Relaxed structures: Sc2Co2Zn

In Sc2Co2Zn, every Co atom was replaced by Fe, Ni or Ir. Each began in the structure of Sc2Co2Zn, and the atoms and the lattice relaxed within its symmetry.

Sc2Co2Zn (Immm), relaxed in PBEsol (VASP):
{"group": "Immm", "cell": {"a": 3.93, "b": 5.17, "c": 7.425}, "sites": [["Co", "4g", 0, 0.2853, 0], ["Sc", "4i", 0, 0, 0.2907], ["Zn", "2b", 0, 0.5, 0.5]]}

Sc2Co2Zn (Immm), relaxed in SG4 (VASP):
{"group": "Immm", "cell": {"a": 3.933, "b": 5.178, "c": 7.454}, "sites": [["Co", "4g", 0, 0.2854, 0], ["Sc", "4i", 0, 0, 0.2908], ["Zn", "2b", 0, 0.5, 0.5]]}

Sc2Fe2Zn (Immm), spin-polarized, relaxed in PBEsol (VASP):
{"group": "Immm", "cell": {"a": 4.015, "b": 5.029, "c": 7.586}, "sites": [["Fe", "4g", 0, 0.2868, 0], ["Sc", "4i", 0, 0, 0.2952], ["Zn", "2b", 0, 0.5, 0.5]]}

Sc2Ni2Zn (Immm), relaxed in PBEsol (VASP):
{"group": "Immm", "cell": {"a": 4.056, "b": 5.108, "c": 7.408}, "sites": [["Ni", "4g", 0, 0.2712, 0], ["Sc", "4i", 0, 0, 0.2962], ["Zn", "2b", 0, 0.5, 0.5]]}

Sc2Ir2Zn (Immm), relaxed in PBEsol (VASP):
{"group": "Immm", "cell": {"a": 4.061, "b": 5.609, "c": 7.562}, "sites": [["Ir", "4g", 0, 0.2704, 0], ["Sc", "4i", 0, 0, 0.2964], ["Zn", "2b", 0, 0.5, 0.5]]}

Sc2Ir2Zn (Immm), relaxed in SG4 (VASP):
{"group": "Immm", "cell": {"a": 4.065, "b": 5.603, "c": 7.579}, "sites": [["Ir", "4g", 0, 0.2705, 0], ["Sc", "4i", 0, 0, 0.2963], ["Zn", "2b", 0, 0.5, 0.5]]}

Sc2Ir2Zn (Immm), held on the lattice of Sc2Co2Zn, relaxed in r2SCAN (VASP):
{"group": "Immm", "cell": {"a": 3.964, "b": 5.202, "c": 7.502}, "sites": [["Ir", "4g", 0, 0.2656, 0], ["Sc", "4i", 0, 0, 0.2985], ["Zn", "2b", 0, 0.5, 0.5]]}

Sc2Ir2Zn (Immm), held on the lattice of Sc2Co2Zn, relaxed in PBEsol (VASP):
{"group": "Immm", "cell": {"a": 3.93, "b": 5.17, "c": 7.425}, "sites": [["Ir", "4g", 0, 0.2657, 0], ["Sc", "4i", 0, 0, 0.2986], ["Zn", "2b", 0, 0.5, 0.5]]}
